Relaxed structures from a DFT study of an adlayer of C2H5 on Al/Rh-terminated RhAl(110)

They can include metastable forms and reference structures, such as a clean host or a free molecule. Learned potentials proposed many of the starting structures, and made any amorphous part.

A slab (Al32C20H50Rh32), relaxed in rev-vdW-DF2 with the first 32 atoms held:
134
Lattice="10.3569 0 0 -3.4523 9.7646 0 0 0 25" pbc="T T F"
Rh 0.863 1.221 6
Al 3.452 1.221 6
Rh 6.042 1.221 6
Al 8.631 1.221 6
Al 0 3.662 6
Rh 2.589 3.662 6
Al 5.178 3.662 6
Rh 7.768 3.662 6
Rh -0.863 6.103 6
Al 1.726 6.103 6
Rh 4.315 6.103 6
Al 6.905 6.103 6
Al -1.726 8.544 6
Rh 0.863 8.544 6
Al 3.452 8.544 6
Rh 6.042 8.544 6
Al 0 0 8.114
Rh 2.589 0 8.114
Al 5.178 0 8.114
Rh 7.768 0 8.114
Rh -0.863 2.441 8.114
Al 1.726 2.441 8.114
Rh 4.315 2.441 8.114
Al 6.905 2.441 8.114
Al -1.726 4.882 8.114
Rh 0.863 4.882 8.114
Al 3.452 4.882 8.114
Rh 6.042 4.882 8.114
Rh -2.589 7.324 8.114
Al 0 7.324 8.114
Rh 2.589 7.324 8.114
Al 5.179 7.324 8.114
Rh 2.611 3.647 10.148
Rh 0.855 8.536 10.126
Rh 0.85 1.213 10.217
Al 3.469 1.21 10.201
Rh 6.042 1.243 10.166
Rh 7.791 3.64 10.239
Rh -0.875 6.095 10.229
Al 1.702 6.105 10.212
Rh 4.328 6.097 10.223
Al -1.737 8.491 10.249
Al 3.459 8.576 10.226
Rh 5.973 8.56 10.24
Al 8.64 1.258 10.302
Al 0.014 3.673 10.299
Al 5.19 3.678 10.256
Al 6.89 6.124 10.301
Rh 2.454 7.43 12.126
Al 1.799 2.457 12.229
Rh -0.803 9.721 12.212
Al 5.15 0.033 12.27
Rh 4.318 2.414 12.3
Al 3.451 4.85 12.345
Al 8.586 4.907 12.293
Rh 0.992 4.961 12.29
Al 6.898 9.74 12.299
Rh 7.779 0.19 12.371
Al 6.848 2.478 12.382
Rh 6.038 4.878 12.389
Rh -2.586 7.386 12.359
Al 5.134 7.225 12.534
Rh -0.696 2.555 12.56
Al -0.093 7.364 13.112
H 1.438 1.247 13.847
H 2.876 7.561 13.941
H -1.464 5.041 14.073
C 0.728 2.01 14.221
C -1.047 4.007 14.219
C 3.969 7.756 14.154
H 3.967 8.857 14.162
C 7.513 1.317 14.341
H 1.306 2.946 14.293
H 5.957 8.445 14.319
H -3.057 9.518 14.308
C -0.256 9.61 14.307
H 5.3 0.348 14.408
H 8.408 1.929 14.366
H 6.66 2.039 14.391
H 0.002 4.255 14.359
C 2.217 5.151 14.388
H 3.331 5.217 14.355
H 1.916 6.194 14.447
C 7.05 8.441 14.353
H 2.935 0.873 14.534
C 4.119 2.755 14.501
H 3.062 2.991 14.472
H 4.652 3.698 14.468
C 6.256 5.409 14.573
H 7.331 5.571 14.647
H 5.854 6.418 14.598
H 1.511 8.371 14.603
H -0.967 8.956 14.806
C 1.138 9.373 14.82
H 0.034 5.762 15.019
H -1.391 6.711 15.092
C -0.295 6.788 15.094
H 7.617 3.527 15.482
C 8.678 3.712 15.575
C 4.038 7.346 15.637
C 7.515 0.615 15.702
C 0.492 1.573 15.681
H 9.925 1.012 15.833
C 1.922 4.564 15.788
H 3.913 6.28 15.786
C 7.383 8.102 15.822
H 4.933 9.724 15.814
H 6.633 0.014 15.92
C 4.355 2.159 15.897
C 5.803 4.784 15.894
H 1.205 9.478 15.91
H 1.319 0.916 15.992
H 2.288 3.552 15.966
H 0.857 4.569 16.048
H 5.367 1.792 16.096
H 9.112 2.866 16.098
H 6.098 3.748 16.059
H 4.723 4.809 16.057
H 7.284 7.039 16.062
H 4.987 7.624 16.107
H -1.982 8.425 16.142
H 3.645 1.374 16.178
H -1.552 4.601 16.221
H 3.237 7.838 16.212
H 0.501 2.42 16.371
H 7.587 1.385 16.493
H 2.407 5.205 16.546
C 0.151 7.237 16.488
H 6.677 8.644 16.476
H 4.185 2.969 16.627
H 1.244 7.198 16.613
H 6.253 5.371 16.72
H -0.164 8.253 16.767
H -0.274 6.563 17.256

A slab (Al32C20H50Rh32), relaxed in rev-vdW-DF2 with the first 32 atoms held:
134
Lattice="10.3569 0 0 -3.4523 9.7646 0 0 0 25" pbc="T T F"
Rh 0.863 1.221 6
Al 3.452 1.221 6
Rh 6.042 1.221 6
Al 8.631 1.221 6
Al 0 3.662 6
Rh 2.589 3.662 6
Al 5.178 3.662 6
Rh 7.768 3.662 6
Rh -0.863 6.103 6
Al 1.726 6.103 6
Rh 4.315 6.103 6
Al 6.905 6.103 6
Al -1.726 8.544 6
Rh 0.863 8.544 6
Al 3.452 8.544 6
Rh 6.042 8.544 6
Al 0 0 8.114
Rh 2.589 0 8.114
Al 5.178 0 8.114
Rh 7.768 0 8.114
Rh -0.863 2.441 8.114
Al 1.726 2.441 8.114
Rh 4.315 2.441 8.114
Al 6.905 2.441 8.114
Al -1.726 4.882 8.114
Rh 0.863 4.882 8.114
Al 3.452 4.882 8.114
Rh 6.042 4.882 8.114
Rh -2.589 7.324 8.114
Al 0 7.324 8.114
Rh 2.589 7.324 8.114
Al 5.179 7.324 8.114
Rh 0.857 1.237 10.144
Al 3.439 1.201 10.209
Rh 6.036 1.259 10.178
Rh 7.799 3.643 10.237
Rh 2.595 3.663 10.162
Al 5.172 3.667 10.248
Rh -0.809 6.061 10.25
Al 1.734 6.081 10.248
Rh 4.306 6.11 10.215
Al 6.912 6.094 10.203
Al -1.716 8.521 10.199
Rh 0.856 8.543 10.193
Al 3.458 8.542 10.227
Rh 6.01 8.57 10.208
Al 8.606 1.232 10.253
Al -0.005 3.656 10.267
Rh 6.066 4.889 12.148
Rh -2.539 7.29 12.125
Rh 4.274 2.327 12.229
Rh 2.645 7.267 12.192
Rh -0.869 9.646 12.227
Al 0.07 0.016 12.28
Al 5.237 0.008 12.275
Rh -0.825 2.354 12.312
Al 1.764 2.399 12.319
Rh 0.99 4.776 12.318
Rh 4.283 9.727 12.277
Al 0.047 7.281 12.588
Al 5.19 7.317 12.613
Al -1.654 4.826 12.726
Al 6.918 2.495 12.787
Al 3.515 4.859 12.824
C 1.481 0.004 14.145
H 2.144 7.739 14.075
H 7.039 7.917 14.117
H 0.37 0.064 14.162
C 3.271 2.458 14.165
H 2.159 2.551 14.224
C 6.825 0.248 14.283
H 5.806 0.677 14.297
C 1.04 7.786 14.339
H 0.84 8.869 14.267
H 5.645 8.928 14.329
H 1.694 1.028 14.416
H 5.353 5.54 14.429
C 5.974 7.876 14.425
H 7.443 1.114 14.517
C 9.405 2.464 14.481
H 3.516 3.481 14.468
H 7.489 6.069 14.458
H -1.188 6.468 14.49
H 8.368 2.76 14.628
H 5.304 3.262 14.595
H -0.387 3.381 14.578
C 1.26 4.869 14.557
H 0.29 5.366 14.563
C -1.879 5.614 14.616
H 2.02 5.64 14.603
H 3.928 6.452 14.644
C 6.375 3.167 14.731
H 6.733 4.201 14.72
C 4.284 5.407 14.674
H 3.879 0.522 15.017
C 3.687 1.55 15.318
H -1.915 7.875 15.293
H 3.509 8.03 15.284
C -1.66 8.93 15.376
H 9.35 0.511 15.521
C 3.479 9.099 15.498
C 9.764 1.52 15.618
H -0.615 8.988 15.647
H 0.482 1.421 15.791
H 4.595 1.917 15.789
C 0.973 7.385 15.832
C 1.354 4.074 15.858
C 5.974 7.475 15.898
H 0.539 3.382 16.04
H 2.278 3.527 16.019
H 2.916 1.523 16.108
C 6.643 2.61 16.144
C 4.223 4.935 16.14
C -1.808 5.206 16.098
H 6.589 6.59 16.084
H 0.107 6.768 16.084
H 4.371 9.336 16.085
H 1.87 6.844 16.157
H -2.217 9.332 16.24
H 2.622 9.271 16.164
H 6.355 1.564 16.285
H 4.073 3.86 16.285
H -0.993 4.516 16.337
H 4.983 7.259 16.296
H 7.691 2.68 16.442
H 7.62 4.738 16.436
H 0.923 8.28 16.473
H 6.395 8.282 16.521
H 9.353 1.922 16.563
H 1.299 4.811 16.681
H 5.156 5.177 16.664
H 3.416 5.443 16.686
H -1.674 6.097 16.738
H 6.077 3.194 16.89

A slab (Al32C24H60Rh32), relaxed in rev-vdW-DF2 with the first 32 atoms held:
148
Lattice="10.3569 0 0 -3.4523 9.7646 0 0 0 25" pbc="T T F"
Rh 0.863 1.221 6
Al 3.452 1.221 6
Rh 6.042 1.221 6
Al 8.631 1.221 6
Al 0 3.662 6
Rh 2.589 3.662 6
Al 5.178 3.662 6
Rh 7.768 3.662 6
Rh -0.863 6.103 6
Al 1.726 6.103 6
Rh 4.315 6.103 6
Al 6.905 6.103 6
Al -1.726 8.544 6
Rh 0.863 8.544 6
Al 3.452 8.544 6
Rh 6.042 8.544 6
Al 0 0 8.114
Rh 2.589 0 8.114
Al 5.178 0 8.114
Rh 7.768 0 8.114
Rh -0.863 2.441 8.114
Al 1.726 2.441 8.114
Rh 4.315 2.441 8.114
Al 6.905 2.441 8.114
Al -1.726 4.882 8.114
Rh 0.863 4.882 8.114
Al 3.452 4.882 8.114
Rh 6.042 4.882 8.114
Rh -2.589 7.324 8.114
Al 0 7.324 8.114
Rh 2.589 7.324 8.114
Al 5.179 7.324 8.114
Rh 0.877 1.214 10.142
Rh 4.329 6.097 10.142
Al 8.62 1.231 10.211
Al -0.002 3.685 10.208
Rh 2.604 3.653 10.152
Al 1.715 6.113 10.211
Rh 6.057 8.536 10.152
Al 3.45 8.568 10.208
Al 3.456 1.209 10.269
Rh 6.005 1.236 10.291
Al 5.181 3.646 10.263
Rh 7.733 3.677 10.27
Rh -0.9 6.118 10.291
Al 6.909 6.091 10.269
Al -1.723 8.528 10.262
Rh 0.829 8.559 10.269
Rh -0.739 2.42 12.203
Rh 0.977 4.848 12.241
Rh 2.713 7.302 12.203
Rh 4.429 9.73 12.242
Al 0.025 0.014 12.296
Rh 2.503 0.001 12.307
Al 1.749 2.447 12.315
Rh 4.203 2.468 12.344
Al 3.477 4.896 12.296
Rh 5.955 4.883 12.307
Al 5.201 7.33 12.315
Rh 7.655 7.351 12.344
Al 7.01 2.317 12.488
Al -1.641 4.76 12.508
Al 0.106 7.2 12.487
Al 1.812 9.643 12.507
H 0.257 0.731 14.08
H 3.709 5.614 14.079
C 1.354 0.575 14.151
H 1.598 1.622 14.248
C 3.014 3.054 14.239
H 5.337 3.083 14.22
H 1.914 3.192 14.168
C 4.805 5.457 14.15
H 5.05 6.505 14.247
C 6.466 7.938 14.24
H -1.568 7.965 14.219
H 5.366 8.074 14.168
H 3.624 0.667 14.276
H 6.83 3.844 14.306
H 3.241 4.107 14.322
H 7.076 5.549 14.276
H -1.781 6.283 14.35
H -0.075 8.727 14.305
H 6.692 8.99 14.323
C 4.681 0.417 14.396
H 8.404 1.277 14.387
H 5.125 1.4 14.35
C -0.775 2.827 14.356
C 6.401 2.852 14.358
H 8.51 2.964 14.419
H -0.339 3.804 14.37
C 8.134 5.299 14.396
H 1.497 6.162 14.386
C -0.503 7.734 14.357
C 2.677 7.711 14.354
H 1.605 7.847 14.418
H 3.113 8.688 14.368
C 7.887 0.347 14.49
H 6.829 0.57 14.459
C 0.982 5.23 14.487
H -0.076 5.45 14.457
C 5.062 4.878 15.54
C -1.841 9.76 15.54
C -0.328 2.159 15.632
C 3.306 2.453 15.61
C 3.123 7.044 15.631
C 6.759 7.336 15.61
H 9.793 1.116 15.723
H 4.581 3.938 15.716
H 2.888 6.001 15.722
H -2.322 8.819 15.715
H 2.812 1.52 15.795
H 0.738 2.245 15.806
H 4.357 2.277 15.794
C 6.591 2.369 15.802
H 6.11 4.726 15.753
C 8.337 4.788 15.832
H 6.263 6.403 15.795
H 4.189 7.13 15.804
H 7.809 7.158 15.793
C -0.313 7.25 15.8
H -0.794 9.607 15.754
C 1.432 9.67 15.832
C 1.299 4.696 15.879
C 4.75 9.579 15.882
H 6.114 1.433 16.03
H 7.638 2.222 16.049
H 7.848 3.856 16.045
H -0.789 6.314 16.028
H 0.734 7.103 16.048
H 0.944 8.739 16.045
H -0.976 4.621 16.084
H 2.355 4.567 16.087
H 5.806 9.448 16.091
H 2.476 9.504 16.084
H 0.816 3.781 16.177
H 4.265 8.665 16.183
H 1.232 0.66 16.323
H 4.684 5.545 16.322
H 2.964 3.116 16.413
H 6.418 7.998 16.414
H -0.823 2.652 16.49
H 6.189 3.081 16.538
H 2.63 7.538 16.488
H -0.715 7.962 16.537
H 4.487 0.612 16.579
H 7.876 0.565 16.619
H 0.972 5.445 16.617
H 7.94 5.494 16.579

A slab (Al32C24H60Rh32), relaxed in rev-vdW-DF2 with the first 32 atoms held:
148
Lattice="10.3569 0 0 -3.4523 9.7646 0 0 0 25" pbc="T T F"
Rh 0.863 1.221 6
Al 3.452 1.221 6
Rh 6.042 1.221 6
Al 8.631 1.221 6
Al 0 3.662 6
Rh 2.589 3.662 6
Al 5.178 3.662 6
Rh 7.768 3.662 6
Rh -0.863 6.103 6
Al 1.726 6.103 6
Rh 4.315 6.103 6
Al 6.905 6.103 6
Al -1.726 8.544 6
Rh 0.863 8.544 6
Al 3.452 8.544 6
Rh 6.042 8.544 6
Al 0 0 8.114
Rh 2.589 0 8.114
Al 5.178 0 8.114
Rh 7.768 0 8.114
Rh -0.863 2.441 8.114
Al 1.726 2.441 8.114
Rh 4.315 2.441 8.114
Al 6.905 2.441 8.114
Al -1.726 4.882 8.114
Rh 0.863 4.882 8.114
Al 3.452 4.882 8.114
Rh 6.042 4.882 8.114
Rh -2.589 7.324 8.114
Al 0 7.324 8.114
Rh 2.589 7.324 8.114
Al 5.179 7.324 8.114
Rh 2.598 3.654 10.143
Rh 6.05 8.536 10.143
Rh 0.875 1.213 10.151
Al 8.615 1.23 10.21
Al -0.025 3.66 10.206
Al 1.71 6.112 10.21
Rh 4.327 6.095 10.151
Al 3.428 8.543 10.207
Al 3.463 1.225 10.269
Rh 6.013 1.253 10.27
Al 5.192 3.668 10.262
Rh 7.739 3.696 10.289
Rh -0.891 6.135 10.27
Al 6.915 6.108 10.269
Al -1.712 8.551 10.262
Rh 0.834 8.578 10.289
Rh -0.797 2.351 12.238
Rh 0.92 4.778 12.203
Rh 2.656 7.233 12.238
Rh 4.372 9.66 12.203
Rh 2.525 0.105 12.343
Al 1.724 2.424 12.315
Rh 4.282 2.532 12.308
Al 3.443 4.862 12.294
Rh 5.978 4.987 12.342
Al 5.177 7.306 12.315
Rh 7.734 7.414 12.308
Al 6.896 9.744 12.294
Al 7.053 2.39 12.486
Al -1.586 4.848 12.507
Al 0.149 7.272 12.485
Al 1.866 9.731 12.507
H 2.846 4.419 14.08
H 6.299 9.302 14.08
C 1.579 1.042 14.234
H 1.08 2.031 14.161
H 2.453 2.858 14.25
C 3.358 3.437 14.153
H 5.771 3.718 14.217
C 5.032 5.924 14.234
H 4.532 6.913 14.161
H 5.905 7.741 14.25
C 6.811 8.319 14.153
H -1.132 8.601 14.215
H 0.664 0.475 14.318
H 4.033 1.26 14.27
H 5.55 2.058 14.304
H 7.282 4.486 14.349
H 4.117 5.356 14.318
H 7.486 6.142 14.27
H -1.356 6.941 14.303
H 0.379 9.367 14.349
C 4.615 0.343 14.394
H 6.941 0.764 14.419
H 8.493 1.426 14.382
C 6.344 2.791 14.354
H 8.638 3.147 14.45
H -0.253 3.944 14.37
C 0.523 4.681 14.357
C 8.067 5.225 14.394
H 0.035 5.645 14.418
H 1.588 6.308 14.381
C -0.561 7.674 14.352
H 1.734 8.029 14.448
H 3.199 8.827 14.371
C 3.976 9.563 14.357
C 9.199 2.223 14.479
C 2.295 7.105 14.478
C 3.991 3.389 15.542
C -2.912 8.271 15.541
C 2.243 0.97 15.605
C 1.298 4.487 15.636
C 5.695 5.852 15.606
C 4.751 9.369 15.637
H 9.104 0.18 15.732
H 4.716 4.157 15.718
H 2.199 5.062 15.732
H -2.186 9.038 15.716
H 2.751 0.034 15.794
C 5.163 0.322 15.831
H 2.964 1.741 15.786
H 4.485 2.452 15.755
C 6.866 2.774 15.796
H 1.579 3.455 15.813
H 6.203 4.917 15.795
C -1.742 5.205 15.83
H 6.417 6.624 15.786
H -2.42 7.334 15.754
C -0.039 7.656 15.795
H 5.032 8.337 15.814
C -0.546 2.104 15.87
C 2.906 6.987 15.868
H 5.876 1.096 16.045
H 7.351 1.835 16.045
H 7.592 3.533 16.021
H -1.029 5.978 16.043
H 0.447 6.717 16.043
H 0.687 8.415 16.02
H -0.068 1.154 16.077
H -1.235 4.277 16.083
H 3.382 6.035 16.077
H 2.218 9.16 16.084
H 0.153 2.868 16.165
H 3.608 7.749 16.162
H 3.237 3.522 16.325
H 6.691 8.405 16.325
H 1.504 1.083 16.407
H 4.956 5.967 16.407
H 6.062 2.92 16.534
H 0.663 4.785 16.491
H -0.842 7.801 16.533
H 4.116 9.667 16.492
H 4.364 0.46 16.577
H 8.997 2.162 16.609
H 7.816 5.342 16.577
H 2.093 7.047 16.608

A slab (Al32C24H60Rh32), relaxed in rev-vdW-DF2 with the first 32 atoms held:
148
Lattice="10.3569 0 0 -3.4523 9.7646 0 0 0 25" pbc="T T F"
Rh 0.863 1.221 6
Al 3.452 1.221 6
Rh 6.042 1.221 6
Al 8.631 1.221 6
Al 0 3.662 6
Rh 2.589 3.662 6
Al 5.178 3.662 6
Rh 7.768 3.662 6
Rh -0.863 6.103 6
Al 1.726 6.103 6
Rh 4.315 6.103 6
Al 6.905 6.103 6
Al -1.726 8.544 6
Rh 0.863 8.544 6
Al 3.452 8.544 6
Rh 6.042 8.544 6
Al 0 0 8.114
Rh 2.589 0 8.114
Al 5.178 0 8.114
Rh 7.768 0 8.114
Rh -0.863 2.441 8.114
Al 1.726 2.441 8.114
Rh 4.315 2.441 8.114
Al 6.905 2.441 8.114
Al -1.726 4.882 8.114
Rh 0.863 4.882 8.114
Al 3.452 4.882 8.114
Rh 6.042 4.882 8.114
Rh -2.589 7.324 8.114
Al 0 7.324 8.114
Rh 2.589 7.324 8.114
Al 5.179 7.324 8.114
Rh 0.827 1.228 10.164
Rh 6.066 1.209 10.183
Rh 2.614 3.642 10.173
Al 0.001 3.685 10.228
Rh 7.771 3.662 10.207
Rh -0.865 6.102 10.187
Rh 4.293 6.138 10.181
Al 6.904 6.089 10.223
Al -1.738 8.549 10.249
Rh 6.048 8.541 10.209
Rh 0.862 8.558 10.212
Al 3.447 1.205 10.264
Al 8.632 1.221 10.269
Al 5.136 3.656 10.263
Al 1.773 6.081 10.278
Al 3.467 8.546 10.292
Al 1.791 2.475 12.23
Rh 6.046 4.807 12.175
Rh 0.799 4.941 12.223
Rh 7.702 7.311 12.242
Al 5.194 0.036 12.346
Rh -0.774 2.537 12.326
Al -0.026 7.341 12.303
Rh -0.936 9.722 12.326
Al -0.002 0.025 12.375
Rh 7.812 0.013 12.392
Rh 4.35 2.34 12.38
Al 6.958 2.408 12.361
Al 5.145 7.269 12.361
Rh 2.507 7.386 12.381
Al -1.725 4.904 12.574
H 4.446 4.711 13.246
H 3.235 5.778 13.474
C 4.36 5.793 13.649
H 7.465 6.845 14.208
H 0.357 8.016 14.249
C 1.497 0.288 14.287
H 0.809 4.774 14.284
C 7.94 5.815 14.333
C 1.469 8.044 14.262
H 0.392 0.137 14.376
C -0.457 2.953 14.434
H 1.59 1.362 14.494
C 4.215 2.394 14.532
H 1.622 9.123 14.496
C 4.76 9.156 14.482
H 7.062 5.205 14.582
H 5.554 8.388 14.555
H 3.818 8.612 14.588
H 1.698 3.279 14.735
H 3.777 3.386 14.72
H 8.97 3.372 14.843
H 3.486 1.648 14.867
H -0.36 1.957 14.867
C 0.735 3.8 14.852
H 6.29 2.923 15.03
H 5.905 1.206 15.218
C 4.665 5.757 15.158
C 5.493 2.219 15.335
H 5.449 5.012 15.361
H 1.822 6.182 15.359
H -0.537 6.328 15.381
H -1.48 8.217 15.359
H 7.973 1.331 15.526
C 1.888 7.267 15.506
C -1.385 9.298 15.48
C -1.528 5.902 15.582
H 5.016 6.719 15.555
H -0.323 9.529 15.643
C 8.387 0.328 15.677
H 3.779 5.455 15.737
H 2.911 7.505 15.82
H 0.689 4.117 15.914
H 9.44 0.448 15.967
H -1.371 4.908 16.017
H 5.32 2.374 16.419
H -2 6.514 16.37
H 1.227 7.53 16.351
H -1.922 9.581 16.406
H 4.43 9.659 16.561
H 7.172 4.18 17.188
H 3.292 3.539 17.452
H 2.045 9.543 17.643
H -0.435 2.59 17.688
H 1.929 5.678 17.818
H 5.839 7.614 17.77
H 4.06 0.785 17.902
H 4.086 7.552 17.951
C 6.844 4.29 18.239
Al 5.08 5.195 18.245
C 4.688 0.002 18.354
C -0.418 1.741 18.376
C 3.403 4.146 18.373
C 5.03 7.174 18.383
H 0.616 8.86 18.449
H 1.693 1.642 18.542
H 6.735 3.252 18.604
C 2.123 4.959 18.629
H 8.966 1.333 18.661
H 1.227 4.322 18.724
H 8.05 6.069 18.715
C 0.724 1.229 18.831
H -1.435 4.544 18.956
C 7.933 5.024 19.044
H 3.543 3.398 19.178
H 0.736 0.376 19.514
H 5.873 1.338 19.609
H 2.195 5.547 19.558
C 5.244 0.44 19.707
C 5.163 7.684 19.834
H 5.126 8.785 19.895
H 7.691 5.054 20.119
H 2.41 9.416 20.16
H 6.113 7.369 20.293
H 4.436 0.678 20.415
H 4.352 7.303 20.477
